Relaxed surfaces of NdBaON (P4/nmm)

Miller indices refer to the conventional cell with roughly a = 5.3 Å, c = 5.8 Å. A slab's termination, or an adsorbate's site, needn't be the most stable one. Unless it was free, the lattice is the bulk crystal's, which may come from another functional.

A (001) slab (12 Ba, 12 N, 12 Nd and 12 O atoms), relaxed in r2SCAN with the first 16 atoms held:
48
Lattice="7.2972 0 0 0 7.2972 0 0 0 31.854" pbc="T T F"
Nd 5.473 0 14.004
Nd 1.824 3.649 14.004
N 0 1.824 14.24
N 3.649 1.824 14.24
N 0 5.473 14.24
N 3.649 5.473 14.24
Nd 1.824 0 14.477
Nd 5.473 3.649 14.477
O 1.824 0 16.734
O 5.473 3.649 16.734
Ba 0 1.824 17.292
Ba 3.649 1.824 17.292
Ba 0 5.473 17.292
Ba 3.649 5.473 17.292
O 5.473 0 17.85
O 1.824 3.649 17.85
Nd 6.061 0.282 7.463
Nd 1.237 3.931 7.463
N 0.4 1.752 8.045
N 6.897 5.4 8.045
Nd 2.299 0.123 8.346
N 4.254 1.406 8.312
Nd 4.998 3.772 8.346
N 3.043 5.055 8.312
O 1.913 0.111 10.568
O 5.385 3.759 10.568
Ba 7.293 1.858 11.006
Ba 0.004 5.507 11.006
Ba 3.709 1.863 11.264
Ba 3.588 5.512 11.264
O 1.769 3.639 11.766
O 5.528 7.287 11.766
Nd 1.825 3.643 20.221
Nd 5.473 7.291 20.221
N 3.662 1.876 20.312
N 7.284 1.876 20.315
N 0.014 5.525 20.315
N 3.635 5.525 20.312
Nd 5.473 3.632 20.364
Nd 1.824 7.28 20.364
O 1.825 0.009 22.611
O 5.472 3.658 22.611
O 5.472 0.005 22.702
O 1.825 3.654 22.702
Ba 3.65 1.834 23.044
Ba 7.296 1.834 23.042
Ba 0.001 5.483 23.042
Ba 3.648 5.483 23.044

A (103) slab (12 Ba, 12 N, 12 Nd and 12 O atoms), relaxed in r2SCAN with the first 16 atoms held:
48
Lattice="5.1599 0 0 0 16.6397 0 0 0 26.2102" pbc="T T F"
Ba 3.87 5.839 11.686
N 1.29 14.159 11.686
Nd 3.87 14.246 11.905
O 3.87 3.234 12.113
O 1.29 6.044 12.205
Nd 1.29 11.672 12.412
Ba 1.29 3.439 12.632
N 3.87 11.759 12.632
Ba 3.87 1.039 13.578
N 1.29 9.359 13.578
Nd 3.87 9.446 13.798
O 3.87 15.074 14.005
O 1.29 1.244 14.098
Nd 1.29 6.872 14.305
N 3.87 6.959 14.525
Ba 1.29 15.279 14.525
Nd 3.87 6.574 8.069
Ba 3.87 15.594 8.103
N 1.29 6.427 8.25
Nd 1.29 4.161 8.383
O 1.29 15.639 8.48
N 3.87 4.36 8.619
Ba 1.29 13.155 9.026
O 3.87 13.258 9.162
O 3.87 7.876 9.935
Ba 3.87 10.751 9.944
N 1.29 2.387 10.084
Nd 3.87 2.369 10.068
O 1.29 10.825 10.336
Ba 1.29 8.076 10.454
Nd 1.29 16.537 10.512
N 3.87 16.555 10.569
N 1.29 4.563 15.641
Nd 3.87 4.58 15.698
Ba 3.87 13.042 15.757
O 3.87 10.293 15.874
Nd 1.29 2.109 16.142
N 3.87 2.091 16.126
Ba 1.29 10.367 16.266
O 1.29 13.242 16.276
O 1.29 7.86 17.049
Ba 3.87 7.963 17.184
N 1.29 0.118 17.592
O 3.87 5.479 17.73
Nd 3.87 0.317 17.827
N 3.87 14.69 17.96
Ba 1.29 5.523 18.107
Nd 1.29 14.544 18.141

A (102) slab (8 Ba, 8 N, 8 Nd and 8 O atoms), relaxed in r2SCAN with the first 12 atoms held:
32
Lattice="5.1599 0 0 0 11.9898 0 0 0 26.3073" pbc="T T F"
Nd 1.29 3.43 11.637
N 3.87 3.551 11.84
Ba 3.87 9.546 11.84
O 1.29 9.83 12.321
O 3.87 7.041 12.673
N 1.29 1.33 13.154
Ba 1.29 7.325 13.154
Nd 3.87 1.45 13.357
Nd 1.29 10.979 14.264
Ba 3.87 5.104 14.467
N 3.87 11.099 14.467
O 1.29 5.389 14.947
Nd 3.87 9.794 8.184
N 1.29 9.663 8.371
Nd 1.29 7.457 8.912
N 3.87 7.723 9.154
Ba 3.87 2.13 9.296
O 1.29 2.214 9.747
O 3.87 11.472 9.764
Ba 1.29 11.62 10.331
N 1.29 5.851 10.791
Nd 3.87 5.852 10.813
O 3.87 2.545 15.274
Ba 1.29 2.687 15.68
N 1.29 8.793 15.895
Nd 3.87 8.941 15.98
N 3.87 6.703 16.645
O 1.29 0.257 16.788
Nd 1.29 6.644 16.769
Ba 3.87 0.499 16.957
O 3.87 10.156 17.885
Ba 1.29 10.19 18.247
